Relaxed structures: Pnma Sb2Se3(100) on Fd-3m Si(100)

1 cell of Sb2Se3(100) on 3 of Si(100), with [010] along [011]; the film is strained by −1.0% and −3.8% in the plane and +2.6% along its normal. The learned potential PET-MAD placed the film on the substrate, for up to three pairs of terminations. DFT then relaxed up to 6 Å on each side of the interface, with the rest of the substrate held and the rest of the film rigid, and the same atoms of each slab alone.

The strained slab of Pnma Sb2Se3(100) alone (16 Sb and 24 Se atoms), relaxed in r2SCAN+rVV10:
40
Lattice="3.8403 0 0 0 11.5209 0 0 0 38.4" pbc="T T F"
Se 1.859 0.535 7.297
Se 3.779 8.973 8.124
Sb 3.778 2.238 8.196
Se 1.858 4.341 9.409
Sb 1.859 10.239 9.412
Sb 3.778 6.521 10.387
Se 3.779 1.275 10.58
Se 1.858 8.052 11.504
Sb 1.859 3.203 11.735
Se 3.779 5.074 12.592
Se 1.853 10.819 13.508
Sb 3.776 9.007 14.336
Se 3.772 2.252 14.507
Se 1.857 7.044 15.481
Sb 1.853 0.84 15.713
Sb 3.778 4.747 16.479
Se 3.774 10.09 16.711
Se 1.86 3.361 17.702
Sb 1.857 8.113 17.868
Se 3.776 6.303 18.682
Se 1.857 0.547 19.658
Sb 3.778 2.355 20.492
Se 3.777 9.111 20.655
Se 1.853 4.322 21.641
Sb 1.855 10.521 21.858
Sb 3.772 6.612 22.643
Se 3.776 1.275 22.871
Se 1.85 8.007 23.852
Sb 1.852 3.246 24.018
Se 3.773 5.058 24.843
Se 1.853 10.819 25.811
Sb 3.773 8.966 26.674
Se 3.771 2.305 26.885
Se 1.86 7.04 27.82
Sb 1.851 0.774 28.009
Sb 3.774 4.508 29.005
Se 3.775 10.123 28.995
Sb 1.853 8.033 30.203
Se 1.853 3.22 30.277
Se 3.773 6.322 31.124
